Tetragonal K4InCl5 from first principles

This crystal was built from K4InBr5 (I4/m; itself a constructed crystal) by replacing Br by Cl.

We optimised the atoms and lattice with plane-wave HSE06 in VASP, keeping the symmetry. We then ran SCAN+rVV10 (VASP) on the result. For comparison we relaxed it with r2SCAN (VASP) and the machine-learned potential PET-OMAD-S.

Computing times, on virtual CPUs of a shared Intel Xeon server
Method | k-points | One run
HSE06 (VASP) | 3×3×3 | 5.7 min on 8 CPUs
r2SCAN (VASP) | 4×4×4 | 4.7 min on 1 CPU
SCAN+rVV10 (VASP) | 4×4×4 | 7.5 min on 1 CPU
r2SCAN+D3(BJ) (VASP) | 4×4×4 | 5.5 min on 1 CPU
HSE12s (VASP) | 3×3×3 | 3 min on 16 CPUs
PET-OMAD-S | n/a | under 1 s on 1 CPU
One run is the wall time to compute the 10-atom cell from scratch, at fixed geometry with those k-points, plus any analysis of its bands, orbitals and charges, which differs between methods. Semilocal runs correct the energies, forces and stresses of HSE06 (VASP) for a coarse k-mesh, and a single run's time leaves them out.

SCAN+rVV10 is the meta-GGA SCAN with nonlocal correlation for dispersion forces. SCAN+rVV10 typically makes a semiconductor's gap 0.8 eV too narrow. The HSE06 k-mesh is coarse, which can put its gap about 0.05 eV off.

Property | Method and value
Band gap (eV) | HSE06 gives 4.12, r2SCAN gives 3.57, SCAN+rVV10 gives 3.66
Formation energy (eV/atom) | HSE06 gives −1.814, r2SCAN gives −1.958, PET-OMAD-S gives −1.739
Volume per atom (Å³) | HSE06 gives 32.33, r2SCAN gives 31.39, PET-OMAD-S gives 30.51
Bulk modulus (GPa) | PET-OMAD-S gives 19
Harmonic-mean electron mass (m_e) | r2SCAN gives 0.619, SCAN+rVV10 gives 0.645
Harmonic-mean hole mass (m_e) | r2SCAN gives 0.88

In HSE06 the gap is nearly direct.

At 0 K, PET-OMAD-S finds it unstable, with imaginary vibration at the zone centre (down to 36i cm⁻¹).

The crystal is tetragonal (I4/m). Its primitive cell in extended XYZ format, in Å:
10
Lattice="-5.0399 5.0399 3.1816 5.0399 -5.0399 3.1816 5.0399 5.0399 -3.1816" pbc="T T T"
K 4.013 2.017 0
K 1.027 3.023 3.182
K 2.017 6.067 0
K 3.023 -1.027 3.182
Cl 0 0 3.182
Cl 7.019 1.021 0
Cl -1.979 4.018 3.182
Cl 1.021 3.061 0
Cl 4.018 1.979 3.182
In 0 0 0

K has 6 Cl at 3.17 to 3.19 Å; In has 6 Cl at 3.18 to 3.23 Å.